Relaxed surfaces of Rh (Fm-3m)

Miller indices refer to the conventional cell with roughly a = 3.8 Å. A slab's termination, or an adsorbate's site, needn't be the most stable one. Unless it was free, the lattice is the bulk crystal's, which may come from another functional.

A (111) slab with O added as an adsorbate (ORh16), relaxed in r2SCAN with the first 8 atoms held:
17
Lattice="5.374 0 0 -2.687 4.654 0 0 0 20.9217" pbc="T T F"
Rh 0 0 5.981
Rh 2.687 0 5.981
Rh -1.343 2.327 5.981
Rh 1.343 2.327 5.981
Rh 0 1.551 8.136
Rh 2.687 1.551 8.136
Rh -1.343 3.878 8.136
Rh 1.343 3.878 8.136
Rh 1.348 0.773 10.282
Rh 4.026 0.773 10.282
Rh 0 3.108 10.282
Rh 2.687 3.103 10.326
Rh 2.687 0 12.455
Rh 1.382 2.349 12.538
Rh 3.992 2.349 12.538
Rh 2.687 4.609 12.538
O 0 1.551 13.72

A (111) slab with O added as an adsorbate (ORh16), relaxed in r2SCAN with the first 8 atoms held:
17
Lattice="5.374 0 0 -2.687 4.654 0 0 0 20.9217" pbc="T T F"
Rh 0 0 5.981
Rh 2.687 0 5.981
Rh -1.343 2.327 5.981
Rh 1.343 2.327 5.981
Rh 0 1.551 8.136
Rh 2.687 1.551 8.136
Rh -1.343 3.878 8.136
Rh 1.343 3.878 8.136
Rh 1.347 0.775 10.3
Rh 4.028 0.774 10.3
Rh 0.001 3.106 10.3
Rh 2.688 3.103 10.259
Rh 2.687 0 12.422
Rh 0.001 0.041 12.548
Rh -1.308 2.307 12.548
Rh 1.307 2.306 12.548
O 2.687 3.103 13.723

A (111) slab with OH added as an adsorbate (HORh16), relaxed in r2SCAN with the first 8 atoms held:
18
Lattice="5.374 0 0 -2.687 4.654 0 0 0 20.9217" pbc="T T F"
Rh 0 0 5.981
Rh 2.687 0 5.981
Rh -1.343 2.327 5.981
Rh 1.343 2.327 5.981
Rh 0 1.551 8.136
Rh 2.687 1.551 8.136
Rh -1.343 3.878 8.136
Rh 1.343 3.878 8.136
Rh 1.346 0.774 10.279
Rh 4.025 0.774 10.279
Rh -0.001 3.108 10.279
Rh 2.686 3.103 10.405
Rh 2.684 0.002 12.438
Rh 1.364 2.342 12.501
Rh 4.004 2.342 12.501
Rh 2.684 4.629 12.501
O -0.002 1.552 13.944
H 0.007 1.547 14.905

A (111) slab with OH added as an adsorbate (HORh16), relaxed in r2SCAN with the first 8 atoms held:
18
Lattice="5.374 0 0 -2.687 4.654 0 0 0 20.9217" pbc="T T F"
Rh 0 0 5.981
Rh 2.687 0 5.981
Rh -1.343 2.327 5.981
Rh 1.343 2.327 5.981
Rh 0 1.551 8.136
Rh 2.687 1.551 8.136
Rh -1.343 3.878 8.136
Rh 1.343 3.878 8.136
Rh 1.345 0.765 10.282
Rh 4.029 0.765 10.282
Rh 0 3.097 10.285
Rh 2.687 3.087 10.383
Rh 2.687 0.017 12.433
Rh -1.341 2.331 12.515
Rh 1.341 2.331 12.515
Rh 2.687 4.618 12.452
O 0 1.948 14.093
H 0 2.679 14.724

A (111) slab with OH added as an adsorbate (HORh16), relaxed in r2SCAN with the first 8 atoms held:
18
Lattice="5.374 0 0 -2.687 4.654 0 0 0 20.9217" pbc="T T F"
Rh 0 0 5.981
Rh 2.687 0 5.981
Rh -1.343 2.327 5.981
Rh 1.343 2.327 5.981
Rh 0 1.551 8.136
Rh 2.687 1.551 8.136
Rh -1.343 3.878 8.136
Rh 1.343 3.878 8.136
Rh 4.024 0.782 10.29
Rh -0.011 3.106 10.288
Rh 2.681 3.106 10.283
Rh 1.322 0.789 10.365
Rh 2.66 0.014 12.421
Rh -1.317 2.311 12.439
Rh 1.36 2.327 12.533
Rh 2.694 4.639 12.528
O 1.999 3.501 14.152
H 1.274 3.927 14.63

A (111) slab (Rh16), relaxed in HSE06+D4 with the first 8 atoms held:
16
Lattice="5.374 0 0 -2.687 4.654 0 0 0 20.9217" pbc="T T F"
Rh 0 0 5.981
Rh 2.687 0 5.981
Rh -1.343 2.327 5.981
Rh 1.343 2.327 5.981
Rh 0 1.551 8.136
Rh 2.687 1.551 8.136
Rh -1.343 3.878 8.136
Rh 1.343 3.878 8.136
Rh 1.343 0.776 10.2
Rh 4.03 0.776 10.2
Rh 0 3.103 10.2
Rh 2.687 3.103 10.2
Rh 0 0 12.346
Rh 2.687 0 12.346
Rh -1.343 2.327 12.346
Rh 1.343 2.327 12.346

A (111) slab with O added as an adsorbate (ORh16), relaxed in HSE06+D4 with the first 8 atoms held:
17
Lattice="5.374 0 0 -2.687 4.654 0 0 0 20.9217" pbc="T T F"
Rh 0 0 5.981
Rh 2.687 0 5.981
Rh -1.343 2.327 5.981
Rh 1.343 2.327 5.981
Rh 0 1.551 8.136
Rh 2.687 1.551 8.136
Rh -1.343 3.878 8.136
Rh 1.343 3.878 8.136
Rh 1.347 0.773 10.19
Rh 4.027 0.773 10.19
Rh 0 3.107 10.19
Rh 2.687 3.103 10.236
Rh 2.687 0 12.374
Rh 1.368 2.341 12.444
Rh 4.006 2.341 12.444
Rh 2.687 4.626 12.444
O 0 1.551 13.6

A (111) slab with OH added as an adsorbate (HORh16), relaxed in HSE06+D4 with the first 8 atoms held:
18
Lattice="5.374 0 0 -2.687 4.654 0 0 0 20.9217" pbc="T T F"
Rh 0 0 5.981
Rh 2.687 0 5.981
Rh -1.343 2.327 5.981
Rh 1.343 2.327 5.981
Rh 0 1.551 8.136
Rh 2.687 1.551 8.136
Rh -1.343 3.878 8.136
Rh 1.343 3.878 8.136
Rh 1.348 0.773 10.186
Rh 4.026 0.773 10.186
Rh 0 3.107 10.186
Rh 2.687 3.103 10.359
Rh 2.687 0 12.339
Rh 1.366 2.34 12.412
Rh 4.008 2.34 12.412
Rh 2.687 4.628 12.412
O 0 1.551 13.821
H 0.001 1.551 14.778

A (111) slab with O added as an adsorbate (ORh28), relaxed in RPBE with the first 14 atoms held:
29
Lattice="-1.3623 7.0787 0 -6.8115 2.3596 0 0 0 21.0138" pbc="T T F"
Rh 0 0 5.977
Rh -4.087 2.36 5.977
Rh -1.362 2.36 5.977
Rh -5.449 4.719 5.977
Rh -2.725 4.719 5.977
Rh -6.811 7.079 5.977
Rh -4.087 7.079 5.977
Rh -2.725 1.573 8.165
Rh -6.811 3.933 8.165
Rh -4.087 3.933 8.165
Rh -1.362 3.933 8.165
Rh -5.449 6.292 8.165
Rh -2.725 6.292 8.165
Rh -6.811 8.652 8.165
Rh -1.361 0.785 10.338
Rh -2.724 3.148 10.338
Rh -1.362 5.506 10.344
Rh -5.451 7.865 10.338
Rh -5.432 3.146 10.366
Rh -6.82 5.491 10.366
Rh -4.095 5.52 10.366
Rh -5.449 4.719 12.529
Rh -2.733 4.797 12.534
Rh -6.875 7.033 12.534
Rh -8.102 9.406 12.534
Rh -4.091 2.37 12.625
Rh -1.351 2.358 12.625
Rh -4.094 7.07 12.625
O -2.725 1.573 13.855

A (111) slab with O added as an adsorbate (ORh28), relaxed in RPBE with the first 14 atoms held:
29
Lattice="-1.3623 7.0787 0 -6.8115 2.3596 0 0 0 21.0138" pbc="T T F"
Rh 0 0 5.977
Rh -4.087 2.36 5.977
Rh -1.362 2.36 5.977
Rh -5.449 4.719 5.977
Rh -2.725 4.719 5.977
Rh -6.811 7.079 5.977
Rh -4.087 7.079 5.977
Rh -2.725 1.573 8.165
Rh -6.811 3.933 8.165
Rh -4.087 3.933 8.165
Rh -1.362 3.933 8.165
Rh -5.449 6.292 8.165
Rh -2.725 6.292 8.165
Rh -6.811 8.652 8.165
Rh -1.361 0.783 10.305
Rh -5.454 3.142 10.351
Rh -2.719 3.138 10.352
Rh -6.813 5.5 10.359
Rh -4.084 5.509 10.351
Rh -1.363 5.506 10.359
Rh -5.444 7.862 10.359
Rh -4.142 2.371 12.528
Rh -2.709 4.654 12.527
Rh -5.402 4.754 12.527
Rh -6.809 7.072 12.548
Rh -1.355 2.374 12.619
Rh -4.104 7.065 12.619
Rh -8.155 9.418 12.618
O -1.36 0.78 13.827

A (111) slab with O2H added as an adsorbate (HO2Rh28), relaxed in RPBE with the first 14 atoms held:
31
Lattice="-1.3623 7.0787 0 -6.8115 2.3596 0 0 0 21.0138" pbc="T T F"
Rh 0 0 5.977
Rh -4.087 2.36 5.977
Rh -1.362 2.36 5.977
Rh -5.449 4.719 5.977
Rh -2.725 4.719 5.977
Rh -6.811 7.079 5.977
Rh -4.087 7.079 5.977
Rh -2.725 1.573 8.165
Rh -6.811 3.933 8.165
Rh -4.087 3.933 8.165
Rh -1.362 3.933 8.165
Rh -5.449 6.292 8.165
Rh -2.725 6.292 8.165
Rh -6.811 8.652 8.165
Rh -1.358 0.792 10.335
Rh -5.443 3.147 10.342
Rh -6.809 5.512 10.346
Rh -4.086 5.494 10.347
Rh -5.449 7.871 10.339
Rh -2.692 3.139 10.386
Rh -1.359 5.536 10.388
Rh -4.069 2.35 12.537
Rh -5.406 4.741 12.529
Rh -2.715 4.704 12.535
Rh -6.81 7.118 12.538
Rh -4.128 7.052 12.509
Rh -0.017 0.008 12.609
Rh -1.361 2.342 12.608
O -0.316 1.391 14.17
H -3.092 7.579 15.179
O -0.959 1.024 15.488

A (111) slab with OH added as an adsorbate (HORh28), relaxed in RPBE with the first 14 atoms held:
30
Lattice="-1.3623 7.0787 0 -6.8115 2.3596 0 0 0 21.0138" pbc="T T F"
Rh 0 0 5.977
Rh -4.087 2.36 5.977
Rh -1.362 2.36 5.977
Rh -5.449 4.719 5.977
Rh -2.725 4.719 5.977
Rh -6.811 7.079 5.977
Rh -4.087 7.079 5.977
Rh -2.725 1.573 8.165
Rh -6.811 3.933 8.165
Rh -4.087 3.933 8.165
Rh -1.362 3.933 8.165
Rh -5.449 6.292 8.165
Rh -2.725 6.292 8.165
Rh -6.811 8.652 8.165
Rh -1.37 0.787 10.337
Rh -2.723 3.146 10.348
Rh -5.447 3.15 10.337
Rh -1.365 5.503 10.343
Rh -6.836 5.493 10.387
Rh -4.095 5.531 10.384
Rh -5.452 7.857 10.356
Rh -4.129 2.381 12.502
Rh -5.433 4.73 12.533
Rh -2.721 4.715 12.537
Rh -6.833 7.062 12.541
Rh -8.131 9.414 12.512
Rh -1.356 2.334 12.613
Rh -4.065 7.079 12.611
O -2.029 1.166 14.278
H -2.787 1.602 14.713

A (111) slab with OH added as an adsorbate (HORh28), relaxed in RPBE with the first 14 atoms held:
30
Lattice="-1.3623 7.0787 0 -6.8115 2.3596 0 0 0 21.0138" pbc="T T F"
Rh 0 0 5.977
Rh -4.087 2.36 5.977
Rh -1.362 2.36 5.977
Rh -5.449 4.719 5.977
Rh -2.725 4.719 5.977
Rh -6.811 7.079 5.977
Rh -4.087 7.079 5.977
Rh -2.725 1.573 8.165
Rh -6.811 3.933 8.165
Rh -4.087 3.933 8.165
Rh -1.362 3.933 8.165
Rh -5.449 6.292 8.165
Rh -2.725 6.292 8.165
Rh -6.811 8.652 8.165
Rh -1.359 0.785 10.336
Rh -2.725 3.15 10.336
Rh -1.362 5.506 10.343
Rh -5.452 7.863 10.336
Rh -5.42 3.135 10.388
Rh -6.836 5.486 10.388
Rh -4.092 5.536 10.388
Rh -5.449 4.719 12.537
Rh -2.723 4.755 12.533
Rh -6.843 7.062 12.533
Rh -8.144 9.419 12.533
Rh -4.115 2.375 12.572
Rh -1.336 2.375 12.572
Rh -4.086 7.048 12.572
O -2.724 1.572 14.058
H -2.721 1.57 15.029

A (111) slab with OH added as an adsorbate (HORh28), relaxed in RPBE with the first 14 atoms held:
30
Lattice="-1.3623 7.0787 0 -6.8115 2.3596 0 0 0 21.0138" pbc="T T F"
Rh 0 0 5.977
Rh -4.087 2.36 5.977
Rh -1.362 2.36 5.977
Rh -5.449 4.719 5.977
Rh -2.725 4.719 5.977
Rh -6.811 7.079 5.977
Rh -4.087 7.079 5.977
Rh -2.725 1.573 8.165
Rh -6.811 3.933 8.165
Rh -4.087 3.933 8.165
Rh -1.362 3.933 8.165
Rh -5.449 6.292 8.165
Rh -2.725 6.292 8.165
Rh -6.811 8.652 8.165
Rh -2.727 3.145 10.345
Rh -6.811 5.506 10.343
Rh -4.087 5.502 10.34
Rh -5.444 7.863 10.343
Rh -1.343 0.774 10.377
Rh -5.466 3.129 10.376
Rh -1.364 5.512 10.359
Rh -4.07 2.361 12.531
Rh -1.371 2.381 12.528
Rh -5.445 4.741 12.528
Rh -2.734 4.706 12.526
Rh -6.797 7.068 12.528
Rh -4.098 7.076 12.533
Rh -6.811 2.378 12.645
O -8.137 9.263 14.61
H -6.775 3.075 15.009

A (511) slab (Rh21), relaxed in r2SCAN:
21
Lattice="2.6875 0 0 -1.3437 6.9823 0 0 0 28.9689" pbc="T T F"
Rh 0 0.004 7.322
Rh 0 2.571 7.997
Rh 0 5.138 8.584
Rh 1.343 0.787 9.4
Rh 1.344 3.399 10.101
Rh 1.343 5.948 10.819
Rh 0 1.548 11.564
Rh 0 4.125 12.294
Rh 0 6.714 13.006
Rh 1.343 2.328 13.769
Rh 1.344 4.913 14.484
Rh 0 0.517 15.2
Rh 0 3.113 15.963
Rh 0 5.702 16.675
Rh 1.344 1.297 17.405
Rh 1.344 3.879 18.149
Rh 1.344 6.428 18.868
Rh 0 2.058 19.569
Rh 0 4.688 20.385
Rh 1.344 0.274 20.972
Rh 1.344 2.841 21.647

A (221) slab (Rh50), relaxed in r2SCAN:
50
Lattice="2.6875 0 0 0 16.125 0 0 0 30.1762" pbc="T T F"
Rh 0 0.077 7.306
Rh 1.344 2.259 7.883
Rh 1.344 10.356 7.928
Rh 0 4.457 8.498
Rh 0 12.534 8.49
Rh 1.344 14.738 9.032
Rh 1.344 6.696 9.113
Rh 0 0.892 9.731
Rh 0 8.915 9.661
Rh 1.344 3.15 10.377
Rh 1.344 11.191 10.354
Rh 0 5.383 10.983
Rh 0 13.468 10.976
Rh 1.344 7.627 11.599
Rh 1.344 15.687 11.604
Rh 0 1.798 12.228
Rh 0 9.86 12.231
Rh 1.344 4.042 12.882
Rh 1.344 12.091 12.856
Rh 0 6.267 13.515
Rh 0 14.328 13.504
Rh 1.344 0.45 14.135
Rh 1.344 8.497 14.124
Rh 0 2.687 14.777
Rh 0 10.746 14.755
Rh 1.344 4.931 15.421
Rh 1.344 12.99 15.399
Rh 0 15.228 16.041
Rh 0 7.18 16.052
Rh 1.344 1.349 16.672
Rh 1.344 9.41 16.662
Rh 0 3.586 17.32
Rh 0 11.635 17.294
Rh 1.344 5.817 17.946
Rh 1.344 13.879 17.948
Rh 0 8.05 18.577
Rh 0 16.115 18.572
Rh 1.344 2.209 19.2
Rh 1.344 10.294 19.193
Rh 0 4.486 19.822
Rh 0 12.527 19.8
Rh 1.344 14.785 20.445
Rh 1.344 6.762 20.516
Rh 0 0.939 21.145
Rh 0 8.981 21.063
Rh 1.344 3.143 21.686
Rh 1.344 11.22 21.679
Rh 0 5.321 22.248
Rh 0 13.418 22.293
Rh 1.344 15.6 22.87

A (531) slab (Rh24), relaxed in r2SCAN:
24
Lattice="4.6549 0 0 -0.7758 4.5898 0 0 0 29.116" pbc="T T F"
Rh 4.634 0.033 7.34
Rh 2.317 1.179 7.9
Rh 0.001 2.38 8.435
Rh 2.299 3.531 9.092
Rh 0.769 0.129 9.75
Rh 3.113 1.321 10.396
Rh 0.786 2.498 11.036
Rh 3.117 3.676 11.678
Rh 1.561 0.272 12.301
Rh 3.874 1.442 12.953
Rh 1.547 2.624 13.587
Rh 3.88 3.807 14.217
Rh 2.326 0.389 14.899
Rh 0.005 1.573 15.529
Rh 2.332 2.754 16.163
Rh -0.01 3.924 16.815
Rh 3.089 0.52 17.438
Rh 0.766 1.698 18.08
Rh 3.093 2.876 18.72
Rh 0.782 4.068 19.366
Rh 3.907 0.666 20.024
Rh 1.55 1.816 20.681
Rh 3.89 3.018 21.216
Rh 1.573 4.163 21.776

A (310) slab (Rh52), relaxed in r2SCAN:
52
Lattice="7.1104 0 0 3.0473 6.4243 0 0 0 29.9645" pbc="T T F"
Rh 10.157 6.424 7.376
Rh 7.625 2.544 7.896
Rh 5.566 5.799 7.896
Rh 8.104 5.126 8.4
Rh 3.037 1.921 8.469
Rh 5.552 1.315 8.957
Rh 3.568 4.453 8.957
Rh 6.094 3.854 9.55
Rh 1.017 0.643 9.61
Rh 8.644 3.243 10.192
Rh 6.634 6.421 10.192
Rh 4.079 2.58 10.781
Rh 9.153 5.789 10.779
Rh 6.599 1.932 11.374
Rh 4.574 5.134 11.374
Rh 2.036 1.287 11.966
Rh 7.109 4.496 11.986
Rh 4.576 0.632 12.578
Rh 2.533 3.864 12.578
Rh 0.002 0.001 13.183
Rh 5.069 3.206 13.184
Rh 7.618 2.561 13.775
Rh 5.579 5.785 13.775
Rh 3.054 1.931 14.386
Rh 8.117 5.134 14.384
Rh 5.588 1.282 14.982
Rh 3.554 4.5 14.982
Rh 1.025 0.648 15.58
Rh 6.088 3.85 15.579
Rh 8.634 3.221 16.189
Rh 6.611 6.421 16.189
Rh 4.073 2.576 16.78
Rh 9.14 5.78 16.781
Rh 6.609 1.918 17.386
Rh 4.566 5.15 17.386
Rh 2.033 1.286 17.978
Rh 7.106 4.494 17.999
Rh 4.568 0.648 18.59
Rh 2.543 3.849 18.59
Rh 5.063 3.202 19.184
Rh 10.147 6.417 19.185
Rh 7.608 2.539 19.772
Rh 5.555 5.786 19.772
Rh 3.048 1.928 20.415
Rh 8.125 5.138 20.354
Rh 5.574 1.329 21.008
Rh 3.59 4.467 21.008
Rh 6.105 3.861 21.495
Rh 1.038 0.656 21.564
Rh 8.627 3.238 22.068
Rh 6.623 6.407 22.068
Rh 9.143 5.783 22.589

A (210) slab (Rh18), relaxed in r2SCAN:
18
Lattice="3.8007 0 0 -1.9003 4.2493 0 0 0 28.7876" pbc="T T F"
Rh 0 0.005 7.315
Rh 1.9 1.695 8.073
Rh 0 3.374 8.829
Rh 0 0.861 9.735
Rh 1.9 2.57 10.582
Rh 1.9 0.007 11.413
Rh 0 1.703 12.278
Rh 1.9 3.394 13.118
Rh 1.9 0.843 13.95
Rh 0 2.557 14.837
Rh 0 0.005 15.669
Rh 1.9 1.697 16.51
Rh 0 3.392 17.374
Rh 0 0.829 18.206
Rh 1.9 2.539 19.053
Rh 1.9 0.025 19.959
Rh 0 1.705 20.715
Rh 1.9 3.394 21.473
